Relaxed structures from a DFT study of interstitial H near the interface of SiO2 on the polar faces of 4H-SiC

They can include metastable forms and reference structures, such as a clean host or a free molecule. Learned potentials proposed many of the starting structures, and made any amorphous part.

A periodic cell (C91H9O63Si120, net moment 1 μB), relaxed in r2SCAN:
283
Lattice="11.0972 0 0 -0.4268 11.089 0 -0.8096 0.6209 25.9901" pbc="T T T"
C 4.05 4.599 0.519
C 3.179 7.619 0.62
C 8.328 9.059 0.619
C 8.004 1.066 0.699
C 4.949 1.634 0.676
C 0.977 5.32 0.725
C 6.155 6.862 0.653
C 10.897 0.175 0.793
C 1.906 2.397 0.782
C 10.021 3.111 0.818
C 7.047 3.901 0.767
C 9.185 6.097 0.79
C 0.204 8.316 0.783
C 5.333 9.822 0.753
C 2.344 10.567 0.772
Si 2.761 5.848 1.17
Si 7.077 10.331 1.205
Si 6.623 2.182 1.336
Si 3.639 2.888 1.267
Si 5.74 5.127 1.278
Si 7.864 7.366 1.29
Si 4.892 8.093 1.306
Si 1.914 8.826 1.341
Si 10.008 9.539 1.347
Si 1.495 0.681 1.409
Si 0.622 3.601 1.397
Si 8.742 4.351 1.396
Si -0.217 6.614 1.417
Si 4.063 11.039 1.369
Si 9.656 1.405 1.498
C 2.76 5.849 3.122
C 6.616 2.162 3.225
C 3.635 2.902 3.182
C 5.737 5.122 3.18
C 7.883 7.341 3.19
C 4.891 8.081 3.195
C 1.918 8.812 3.227
C 10.017 9.542 3.238
C 7.055 10.326 3.154
C 4.055 11.039 3.244
C 1.494 0.681 3.279
C 9.616 1.411 3.331
C 0.634 3.625 3.27
C 8.742 4.381 3.263
C -0.215 6.588 3.271
Si 6.194 0.436 3.846
Si 5.328 3.396 3.839
Si 2.355 4.134 3.829
Si 7.445 5.619 3.838
Si 4.459 6.352 3.812
Si 1.505 7.081 3.843
Si 6.605 8.589 3.809
Si 3.207 1.183 3.87
Si 0.226 1.909 3.924
Si 8.312 2.651 3.888
Si 10.454 4.862 3.887
Si 9.588 7.825 3.864
Si 3.621 9.312 3.859
Si 0.632 10.036 3.877
Si 8.739 10.767 3.881
C 6.183 0.427 5.744
C 5.325 3.391 5.74
C 2.353 4.134 5.737
C 7.448 5.613 5.733
C 4.461 6.353 5.719
C 1.499 7.081 5.74
C 6.599 8.578 5.717
C 3.198 1.18 5.767
C 0.211 1.908 5.796
C 8.306 2.646 5.767
C 10.451 4.862 5.765
C 9.59 7.82 5.753
C 3.617 9.311 5.754
C 0.63 10.038 5.771
C 8.733 10.767 5.766
Si 1.491 0.677 6.404
Si 9.586 1.406 6.383
Si 6.596 2.147 6.375
Si 3.625 2.902 6.388
Si 0.647 3.64 6.382
Si 8.733 4.376 6.367
Si 5.738 5.123 6.355
Si 2.77 5.854 6.379
Si -0.212 6.591 6.365
Si 7.871 7.342 6.353
Si 4.895 8.076 6.363
Si 1.915 8.806 6.386
Si 10.017 9.542 6.391
Si 7.025 10.288 6.386
Si 4.05 11.033 6.388
C 8.733 4.369 8.246
C 5.731 5.122 8.24
C -0.21 6.593 8.243
C 7.866 7.343 8.232
C 1.483 0.679 8.292
C 9.58 1.401 8.256
C 6.586 2.136 8.258
C 3.619 2.895 8.286
C 0.647 3.639 8.259
C 2.764 5.852 8.278
C 4.892 8.073 8.261
C 1.912 8.806 8.277
C 10.014 9.545 8.277
C 7.019 10.289 8.281
C 4.041 11.028 8.286
Si 6.995 3.867 8.839
Si 9.164 6.125 8.827
Si 7.877 0.926 8.915
Si 4.887 1.66 8.941
Si 1.913 2.411 8.925
Si 10.04 3.117 8.851
Si 4.037 4.619 8.919
Si 1.055 5.358 8.91
Si 6.168 6.841 8.888
Si 3.193 7.575 8.916
Si 0.201 8.311 8.901
Si 8.3 9.055 8.902
Si 5.314 9.792 8.921
Si 2.336 10.531 8.916
Si -0.661 11.275 8.908
C 10.048 3.103 10.713
C 6.982 3.856 10.691
C 9.16 6.127 10.677
C 7.876 0.929 10.828
C 1.906 2.417 10.831
C 4.037 4.617 10.827
C 1.049 5.351 10.821
C 6.165 6.837 10.787
C 3.192 7.575 10.823
C 0.192 8.304 10.793
C 8.294 9.052 10.799
C 5.309 9.79 10.828
C 2.326 10.531 10.804
C -0.67 11.281 10.801
C 4.879 1.657 10.871
Si 8.73 4.362 11.11
Si 1.47 0.682 11.413
Si 5.769 5.1 11.397
Si -0.26 6.569 11.403
Si 7.88 7.306 11.395
Si 1.895 8.806 11.423
Si 10.011 9.55 11.402
Si 7.019 10.286 11.446
Si 9.584 1.432 11.457
Si 6.604 2.17 11.457
Si 3.598 2.908 11.504
Si 0.601 3.629 11.458
Si 2.761 5.851 11.459
Si 4.9 8.066 11.469
Si 4.019 11.004 11.483
C 8.732 4.344 12.835
C 1.47 0.682 13.27
C 5.809 5.085 13.281
C -0.292 6.539 13.306
C 7.895 7.276 13.292
C 1.872 8.801 13.298
C 10.009 9.563 13.274
C 7.014 10.283 13.336
C 9.576 1.455 13.438
C 6.613 2.179 13.394
C 0.556 3.63 13.411
C 2.775 5.863 13.367
C 4.912 8.057 13.413
C 4.011 10.983 13.406
C 3.575 2.925 13.468
Si 7.63 5.443 13.811
Si 8.349 2.884 13.893
Si 10.189 4.798 13.861
Si 4.544 6.301 13.934
Si 1.414 7.078 13.904
Si 9.589 7.82 13.86
Si 0.611 10.049 13.89
Si 8.722 10.78 13.944
Si 6.16 0.429 13.973
Si 3.155 1.151 13.969
Si 0.217 1.879 13.997
Si 5.34 3.416 13.972
Si 2.235 4.199 14.049
Si 6.654 8.53 13.972
Si 3.548 9.217 14.043
C 8.714 4.412 15.161
H 1.253 7.155 15.351
O 9.528 7.95 15.492
O 0.66 10.216 15.537
O 6.036 0.419 15.588
O 2.943 1.032 15.6
O 5.495 3.624 15.606
O 4.763 6.16 15.567
O 6.974 8.564 15.607
O 8.723 10.518 15.579
O 0.413 1.665 15.659
O 1.959 4.48 15.665
O 3.316 8.929 15.66
Si 8.471 9.005 16.146
Si 1.515 0.551 16.224
H 8.695 4.451 16.247
Si 5.15 4.907 16.533
H 10.353 1.735 17.098
Si 2.358 5.118 17.111
O 2.41 6.735 17.112
Si 3.049 8.232 17.119
Si 6.175 0.734 17.153
O 7.404 1.764 17.328
O 3.839 4.548 17.411
O 4.834 1.452 17.731
O 6.226 5.279 17.673
O 8.721 8.938 17.717
O 4.502 8.165 17.813
O 1.193 11.505 17.824
O 6.024 10.396 17.883
O 9.971 1.512 17.958
O 2.047 9.098 18.052
O 1.453 4.562 18.335
Si 8.561 2.131 18.394
O 8.663 3.755 18.513
O 8.892 6.448 18.704
Si 5.534 9.058 18.663
Si 8.351 7.96 18.948
Si 1.43 10.315 18.926
Si 4.492 2.2 19.133
O 6.742 8.063 19.07
O 2.923 2.566 19.265
Si 5.815 5.029 19.264
O 5.411 3.476 19.416
Si 8.631 5.046 19.49
O 0.007 10.004 19.614
Si 1.811 3.662 19.653
H 4.767 5.929 19.734
O 8.122 1.442 19.791
O 4.808 9.544 20.01
O 7.16 5.21 20.147
O 0.447 2.964 20.193
O 2.444 10.652 20.162
O 4.914 1.145 20.271
O 9.036 8.53 20.283
O 9.71 4.812 20.664
Si 3.991 10.759 20.673
Si 10.06 9.664 20.799
O 2.373 4.585 20.893
Si 8.604 1.112 21.295
Si -0.598 3.548 21.305
O 9.193 10.935 21.291
O 9.468 2.407 21.786
O 1.056 6.662 21.763
O -0.215 9.019 22.043
O 7.263 0.865 22.187
Si 1.588 5.183 22.185
O 4.391 10.69 22.237
O 0.323 4.188 22.494
Si 0.196 7.632 22.733
Si 5.602 11.371 23.09
O 9.956 6.802 23.171
O 2.429 5.366 23.555
O 5.312 1.369 24.045
O 6.573 7.824 24.028
O 1.112 7.894 24.047
O 8.782 4.527 24.093
O 6.172 10.275 24.121
O 4.136 3.597 24.199
O 3.877 8.131 24.208
O 4.948 5.87 24.328
H 7.321 7.249 24.308
O 2.364 10.086 24.337
O 8.586 10.993 24.279
O 2.669 1.545 24.373
O 10.044 2.332 24.442
Si 9.615 5.892 24.447
O 0.021 11.284 24.355
Si 3.594 5.033 24.626
Si 7.618 9.726 24.673
Si 4.122 2.127 24.796
Si 5.194 7.392 24.782
Si 2.41 8.535 24.76
Si 10.162 0.792 24.929
Si 1.52 11.308 24.922
Si 8.853 3.225 25.078
O 7.551 2.178 25.3
O -0.096 5.681 25.284
O 8.541 6.777 25.316
H 4.48 10.443 25.65
H 1.022 3.023 25.677
H 6.273 4.505 25.663
H -0.626 8.894 25.676

A periodic cell (C91H9O63Si120, net moment 1 μB), relaxed in r2SCAN:
283
Lattice="11.0972 0 0 -0.4268 11.089 0 -0.8096 0.6209 25.9901" pbc="T T T"
C 4.074 4.618 0.524
C 3.19 7.613 0.567
C 7.992 1.033 0.726
C 4.953 1.633 0.664
C 0.99 5.298 0.711
C 8.315 9.044 0.653
C 10.89 0.14 0.776
C 1.909 2.386 0.768
C 10.024 3.07 0.793
C 7.055 3.886 0.76
C 9.203 6.063 0.814
C 0.201 8.299 0.788
C 5.326 9.82 0.763
C 2.345 10.568 0.763
C 6.176 6.849 0.901
Si 2.775 5.849 1.156
Si 7.059 10.314 1.249
Si 6.622 2.171 1.338
Si 3.646 2.892 1.251
Si 5.754 5.107 1.29
Si 7.891 7.341 1.324
Si 4.881 8.092 1.29
Si 1.921 8.818 1.319
Si 1.491 0.67 1.394
Si 0.624 3.581 1.384
Si 8.747 4.321 1.399
Si -0.2 6.591 1.418
Si 10.01 9.518 1.36
Si 4.06 11.04 1.365
Si 9.655 1.375 1.498
C 2.765 5.843 3.113
C 6.617 2.148 3.228
C 3.637 2.895 3.172
C 5.745 5.099 3.201
C 7.904 7.325 3.223
C 4.886 8.074 3.201
C 1.924 8.803 3.215
C 10.02 9.526 3.246
C 7.054 10.309 3.175
C 4.055 11.034 3.242
C 1.491 0.671 3.268
C 9.619 1.392 3.331
C 0.635 3.611 3.261
C 8.749 4.357 3.265
C -0.204 6.572 3.273
Si 5.328 3.379 3.846
Si 2.358 4.126 3.819
Si 7.453 5.599 3.847
Si 4.465 6.34 3.81
Si 1.514 7.072 3.84
Si 6.605 8.569 3.818
Si 6.192 0.425 3.853
Si 3.205 1.177 3.862
Si 0.228 1.897 3.921
Si 8.314 2.633 3.891
Si 10.46 4.846 3.887
Si 9.604 7.81 3.88
Si 3.621 9.306 3.859
Si 0.638 10.026 3.871
Si 8.743 10.751 3.89
C 6.184 0.416 5.748
C 5.327 3.377 5.745
C 2.355 4.126 5.732
C 7.454 5.599 5.741
C 4.465 6.343 5.719
C 1.505 7.073 5.739
C 6.601 8.565 5.724
C 3.198 1.172 5.762
C 0.213 1.898 5.794
C 8.309 2.632 5.77
C 10.455 4.851 5.766
C 9.599 7.809 5.763
C 3.618 9.303 5.755
C 0.634 10.028 5.768
C 8.736 10.755 5.772
Si 1.493 0.668 6.402
Si 9.59 1.395 6.385
Si 6.598 2.136 6.379
Si 3.625 2.893 6.387
Si 0.651 3.63 6.38
Si 8.738 4.363 6.371
Si 5.741 5.111 6.356
Si 2.774 5.845 6.378
Si -0.205 6.58 6.368
Si 7.876 7.329 6.357
Si 4.896 8.066 6.364
Si 1.919 8.797 6.386
Si 10.023 9.532 6.395
Si 7.027 10.276 6.39
Si 4.05 11.025 6.388
C 8.737 4.36 8.248
C 5.733 5.113 8.242
C -0.206 6.584 8.245
C 7.869 7.335 8.235
C 1.486 0.671 8.291
C 9.583 1.393 8.258
C 6.588 2.127 8.261
C 3.62 2.887 8.286
C 0.65 3.63 8.259
C 2.766 5.844 8.277
C 4.894 8.065 8.262
C 1.913 8.798 8.277
C 10.018 9.537 8.28
C 7.021 10.28 8.283
C 4.042 11.022 8.286
Si 6.998 3.86 8.84
Si 9.168 6.116 8.828
Si 7.88 0.918 8.917
Si 4.888 1.653 8.941
Si 1.915 2.403 8.926
Si 10.044 3.109 8.852
Si 4.039 4.611 8.919
Si 1.058 5.349 8.912
Si 6.17 6.833 8.889
Si 3.195 7.567 8.916
Si 0.203 8.303 8.902
Si 8.302 9.048 8.904
Si 5.315 9.785 8.921
Si 2.337 10.524 8.916
Si -0.658 11.268 8.909
C 10.05 3.097 10.715
C 6.984 3.85 10.692
C 9.162 6.121 10.678
C 7.878 0.924 10.828
C 1.908 2.411 10.832
C 4.038 4.612 10.828
C 1.052 5.345 10.822
C 6.167 6.831 10.788
C 3.193 7.569 10.824
C 0.193 8.297 10.793
C 8.296 9.047 10.8
C 5.31 9.785 10.827
C 2.327 10.526 10.804
C -0.668 11.276 10.802
C 4.88 1.652 10.871
Si 8.732 4.357 11.11
Si 1.472 0.677 11.414
Si 5.771 5.095 11.397
Si -0.258 6.564 11.404
Si 7.881 7.301 11.395
Si 1.896 8.801 11.423
Si 10.012 9.545 11.402
Si 7.019 10.281 11.446
Si 9.586 1.427 11.457
Si 6.605 2.165 11.457
Si 3.6 2.903 11.505
Si 0.603 3.624 11.461
Si 2.763 5.845 11.461
Si 4.9 8.061 11.468
Si 4.02 10.999 11.482
C 8.733 4.34 12.835
C 1.47 0.679 13.272
C 5.81 5.082 13.28
C -0.291 6.536 13.307
C 7.895 7.273 13.292
C 1.872 8.798 13.297
C 10.01 9.56 13.273
C 7.014 10.281 13.336
C 9.578 1.454 13.436
C 6.614 2.177 13.393
C 0.558 3.627 13.414
C 2.776 5.859 13.368
C 4.912 8.055 13.412
C 4.012 10.98 13.404
C 3.576 2.922 13.47
Si 7.631 5.44 13.81
Si 8.35 2.881 13.893
Si 10.19 4.795 13.862
Si 4.545 6.299 13.933
Si 1.414 7.075 13.904
Si 9.59 7.817 13.859
Si 0.611 10.047 13.892
Si 8.722 10.779 13.939
Si 6.159 0.428 13.972
Si 3.156 1.148 13.97
Si 0.218 1.876 13.999
Si 5.341 3.413 13.973
Si 6.654 8.528 13.97
Si 3.548 9.216 14.039
Si 2.237 4.196 14.053
C 8.714 4.409 15.161
H 1.251 7.153 15.351
O 9.527 7.951 15.491
O 0.66 10.214 15.539
O 6.024 0.429 15.587
O 2.945 1.029 15.603
O 5.496 3.624 15.606
O 4.768 6.162 15.565
O 6.973 8.566 15.604
O 8.723 10.523 15.573
O 0.414 1.663 15.661
O 1.966 4.479 15.67
O 3.31 8.937 15.656
Si 8.47 9.011 16.14
Si 1.515 0.55 16.227
H 8.694 4.449 16.247
Si 5.157 4.91 16.532
Si 6.175 0.747 17.149
H 10.359 1.739 17.112
Si 2.367 5.126 17.112
O 2.412 6.742 17.106
Si 3.046 8.241 17.114
O 7.403 1.783 17.311
O 3.849 4.557 17.416
O 4.838 1.46 17.746
O 6.24 5.283 17.667
O 8.721 8.956 17.709
O 4.5 8.175 17.799
O 1.193 11.511 17.829
O 6.032 10.407 17.873
O 9.965 1.516 17.967
O 2.048 9.104 18.055
O 1.468 4.583 18.347
Si 8.553 2.147 18.385
O 8.673 3.768 18.512
Si 5.534 9.068 18.646
O 8.899 6.469 18.686
Si 8.342 7.975 18.932
Si 1.432 10.32 18.931
O 6.733 8.061 19.042
Si 4.508 2.218 19.147
O 2.945 2.604 19.295
Si 5.834 5.041 19.26
O 5.442 3.484 19.419
Si 8.648 5.07 19.478
O 0.013 10.001 19.623
Si 1.829 3.699 19.674
H 4.779 5.934 19.727
O 8.091 1.455 19.775
O 4.808 9.56 19.989
O 7.179 5.23 20.142
O 0.47 2.988 20.205
O 2.45 10.664 20.165
O 4.919 1.162 20.29
O 9.001 8.564 20.268
O 9.743 4.855 20.64
Si 3.999 10.768 20.669
Si 10.037 9.681 20.788
O 2.364 4.638 20.916
Si 8.607 1.144 21.27
Si -0.588 3.584 21.296
O 9.204 10.978 21.269
O 9.455 2.454 21.739
O 1.047 6.703 21.838
O -0.292 9.016 22.048
O 7.297 0.882 22.205
Si 1.581 5.214 22.223
O 4.428 10.683 22.229
O 0.315 4.21 22.509
Si 0.111 7.644 22.766
Si 4.891 7.306 23.119
Si 5.583 11.463 23.072
O 9.9 6.754 23.174
O 2.434 5.38 23.585
O 3.575 8.018 23.819
O 5.266 1.524 23.903
O 7.274 8.337 24.002
O 8.802 4.446 24.077
O 0.915 7.998 24.127
O 6.096 10.482 24.241
O 4.198 3.711 24.271
O 4.952 6.077 24.254
O 8.702 10.64 24.302
O 0.047 11.277 24.338
O 2.665 1.601 24.371
O 9.916 2.164 24.363
Si 9.619 5.815 24.447
H 7.752 7.584 24.409
O 2.404 10.117 24.354
Si 3.655 5.163 24.645
Si 2.337 8.537 24.688
Si 4.117 2.209 24.777
Si 7.427 9.75 24.771
Si 10.139 0.656 24.908
Si 1.542 11.339 24.914
Si 8.828 3.141 25.06
O 7.521 2.1 25.313
O -0.077 5.631 25.27
O 8.562 6.679 25.349
H 1.022 3.015 25.663
H 6.277 4.514 25.654
H -0.624 8.876 25.683
H 4.482 10.45 25.661

A periodic cell (C91H9O63Si120, charge +1), relaxed in r2SCAN:
283
Lattice="11.0972 0 0 -0.4268 11.089 0 -0.8096 0.6209 25.9901" pbc="T T T"
C 4.059 4.628 0.5
C 4.926 1.628 0.638
C 3.163 7.614 0.628
C 10.846 0.104 0.749
C 7.953 1.028 0.736
C 1.885 2.373 0.745
C 0.975 5.295 0.716
C 6.152 6.855 0.692
C 8.269 9.023 0.693
C 2.315 10.549 0.746
C 10.01 3.047 0.755
C 7.028 3.881 0.765
C 9.184 6.064 0.789
C 0.18 8.286 0.793
C 5.297 9.808 0.774
Si 3.623 2.889 1.233
Si 2.757 5.843 1.176
Si 6.59 2.167 1.345
Si 5.736 5.122 1.294
Si 7.848 7.319 1.34
Si 4.875 8.079 1.334
Si 1.89 8.814 1.345
Si 7.025 10.312 1.273
Si 1.457 0.652 1.371
Si 0.606 3.566 1.373
Si 8.73 4.31 1.377
Si -0.226 6.583 1.425
Si 9.977 9.495 1.375
Si 4.03 11.036 1.358
Si 9.628 1.355 1.489
C 2.748 5.837 3.119
C 1.466 0.663 3.248
C 6.591 2.146 3.227
C 3.617 2.893 3.155
C 0.616 3.606 3.246
C 8.735 4.353 3.245
C 5.726 5.106 3.188
C 7.875 7.312 3.219
C 4.875 8.066 3.211
C 1.902 8.801 3.226
C 7.031 10.306 3.186
C 4.032 11.031 3.233
C 9.601 1.385 3.319
C -0.225 6.567 3.273
C 9.997 9.518 3.251
Si 5.307 3.382 3.841
Si 2.339 4.12 3.818
Si 7.436 5.59 3.849
Si 4.447 6.336 3.823
Si 1.494 7.068 3.848
Si 6.59 8.566 3.834
Si 6.168 0.424 3.859
Si 3.182 1.173 3.854
Si 0.209 1.891 3.914
Si 8.295 2.629 3.884
Si 10.443 4.84 3.884
Si 9.579 7.801 3.883
Si 3.604 9.303 3.864
Si 0.616 10.023 3.878
Si 8.723 10.747 3.895
C 6.168 0.415 5.749
C 5.311 3.378 5.738
C 2.341 4.123 5.727
C 7.441 5.594 5.738
C 4.452 6.341 5.723
C 1.491 7.071 5.741
C 6.59 8.562 5.73
C 3.182 1.171 5.754
C 0.2 1.896 5.786
C 8.296 2.631 5.762
C 10.442 4.848 5.761
C 9.583 7.805 5.763
C 3.606 9.302 5.755
C 0.62 10.028 5.769
C 8.723 10.754 5.773
Si 1.48 0.668 6.403
Si 9.578 1.395 6.386
Si 6.585 2.136 6.377
Si 3.611 2.891 6.386
Si 0.638 3.627 6.38
Si 8.727 4.36 6.372
Si 5.729 5.109 6.361
Si 2.761 5.842 6.381
Si -0.218 6.577 6.371
Si 7.864 7.325 6.363
Si 4.884 8.065 6.372
Si 1.906 8.797 6.39
Si 10.009 9.531 6.399
Si 7.014 10.276 6.395
Si 4.036 11.025 6.391
C 8.731 4.36 8.247
C 5.727 5.114 8.243
C -0.213 6.584 8.246
C 7.862 7.334 8.238
C 1.479 0.672 8.291
C 9.577 1.394 8.257
C 6.582 2.13 8.259
C 3.613 2.888 8.284
C 0.643 3.63 8.258
C 2.759 5.844 8.278
C 4.887 8.066 8.265
C 1.907 8.799 8.279
C 10.01 9.537 8.282
C 7.014 10.282 8.286
C 4.035 11.023 8.286
Si 6.993 3.861 8.841
Si 9.162 6.117 8.832
Si 7.874 0.92 8.919
Si 4.883 1.655 8.941
Si 1.909 2.404 8.927
Si 10.039 3.11 8.854
Si 4.034 4.611 8.92
Si 1.053 5.349 8.914
Si 6.164 6.834 8.893
Si 3.188 7.569 8.919
Si 0.197 8.304 8.905
Si 8.296 9.049 8.908
Si 5.309 9.787 8.926
Si 2.332 10.526 8.919
Si -0.664 11.269 8.912
C 10.05 3.101 10.716
C 6.986 3.854 10.693
C 9.162 6.125 10.681
C 7.878 0.927 10.83
C 1.908 2.414 10.834
C 4.038 4.614 10.828
C 1.052 5.348 10.824
C 6.166 6.835 10.791
C 3.193 7.573 10.826
C 0.193 8.301 10.796
C 8.295 9.051 10.805
C 5.31 9.789 10.832
C 2.328 10.53 10.809
C -0.668 11.279 10.804
C 4.881 1.656 10.87
Si 8.732 4.36 11.114
Si 1.472 0.681 11.418
Si 5.771 5.098 11.398
Si -0.257 6.567 11.406
Si 7.882 7.305 11.4
Si 1.897 8.805 11.426
Si 10.013 9.548 11.406
Si 9.587 1.431 11.459
Si 6.607 2.17 11.456
Si 3.601 2.906 11.505
Si 0.604 3.627 11.463
Si 2.765 5.85 11.462
Si 4.902 8.066 11.472
Si 7.02 10.285 11.452
Si 4.023 11.005 11.487
C 8.74 4.347 12.839
C 1.477 0.684 13.278
C 5.816 5.087 13.282
C -0.284 6.541 13.31
C 7.9 7.279 13.3
C 1.879 8.804 13.302
C 10.016 9.565 13.279
C 7.021 10.288 13.346
C 9.584 1.459 13.441
C 6.621 2.185 13.389
C 0.566 3.632 13.419
C 2.785 5.866 13.37
C 4.919 8.062 13.419
C 4.023 10.991 13.415
C 3.584 2.927 13.471
Si 7.636 5.445 13.814
Si 8.356 2.885 13.893
Si 10.197 4.8 13.865
Si 4.556 6.306 13.936
Si 1.422 7.08 13.907
Si 9.597 7.821 13.863
Si 0.618 10.051 13.898
Si 8.731 10.785 13.945
Si 6.172 0.442 13.979
Si 3.163 1.155 13.976
Si 0.224 1.881 14.002
Si 5.349 3.418 13.971
Si 2.249 4.202 14.047
Si 6.662 8.535 13.981
Si 3.557 9.228 14.037
C 8.721 4.411 15.165
H 1.26 7.157 15.354
O 9.54 7.954 15.497
O 0.67 10.218 15.548
O 6.074 0.483 15.601
O 2.953 1.039 15.611
O 5.513 3.624 15.608
O 4.799 6.169 15.57
O 6.989 8.576 15.619
O 8.739 10.532 15.583
O 0.42 1.667 15.669
O 1.997 4.489 15.668
O 3.326 8.972 15.659
Si 8.491 9.019 16.144
Si 1.525 0.554 16.23
H 8.703 4.452 16.252
Si 5.19 4.914 16.53
H 10.369 1.751 17.08
Si 2.407 5.157 17.09
O 2.46 6.77 17.097
Si 3.083 8.27 17.111
Si 6.217 0.8 17.162
O 7.424 1.863 17.365
O 3.88 4.577 17.424
O 6.274 5.269 17.681
O 8.766 8.961 17.718
O 4.868 1.489 17.765
O 4.546 8.219 17.785
O 1.206 11.51 17.838
O 6.088 10.457 17.884
O 10.004 1.56 17.957
O 2.086 9.11 18.08
O 1.497 4.635 18.327
Si 8.603 2.167 18.426
Si 5.573 9.112 18.635
O 8.765 3.778 18.694
O 8.934 6.496 18.784
Si 1.472 10.332 18.942
Si 8.371 8.015 18.954
O 6.765 8.101 19.057
Si 4.509 2.238 19.159
O 2.93 2.594 19.272
Si 5.822 5.068 19.264
O 5.412 3.522 19.465
Si 1.853 3.732 19.629
Si 8.639 5.116 19.582
H 4.781 5.993 19.699
O 0.058 10.012 19.666
O 8.159 1.409 19.79
O 4.842 9.59 19.982
O 0.441 3.119 20.159
O 7.151 5.269 20.185
O 2.48 10.673 20.188
O 4.922 1.195 20.315
O 9.018 8.613 20.306
Si 4.036 10.786 20.68
Si 10.073 9.719 20.816
O 2.444 4.629 20.881
O 9.686 4.986 20.858
Si 8.656 1.168 21.297
Si -0.555 3.641 21.323
O 9.276 11.013 21.357
O 9.491 2.506 21.722
O 1.071 6.683 21.721
O -0.267 9.004 22.085
O 7.344 0.933 22.228
Si 1.689 5.226 22.177
H 9.735 6.112 22.23
O 4.5 10.678 22.232
O 0.409 4.24 22.51
Si 0.295 7.668 22.713
O 9.969 6.628 23.066
Si 5.608 11.525 23.074
O 2.538 5.54 23.507
O 5.225 1.583 23.838
O 8.828 4.411 24.062
O 1.11 7.883 24.064
O 4.059 3.69 24.204
O 9.757 2.002 24.291
O 5.088 5.972 24.307
O 3.916 8.147 24.26
O 6.671 8.234 24.275
O 2.353 10.078 24.312
O 8.7 10.352 24.32
O 6.143 10.64 24.302
O -0.007 11.213 24.32
O 2.622 1.552 24.35
Si 9.576 5.779 24.523
Si 3.682 5.171 24.615
Si 4.062 2.197 24.749
Si 5.315 7.499 24.819
Si 2.439 8.542 24.787
Si 7.301 9.666 24.836
Si 1.492 11.298 24.898
Si 9.628 11.599 24.88
Si 8.786 3.07 25.039
O -0.078 5.689 25.248
O 7.437 2.109 25.318
O 8.563 6.753 25.304
H 1 3 25.64
H 6.244 4.488 25.66
H -0.649 8.873 25.688
H 4.459 10.44 25.672
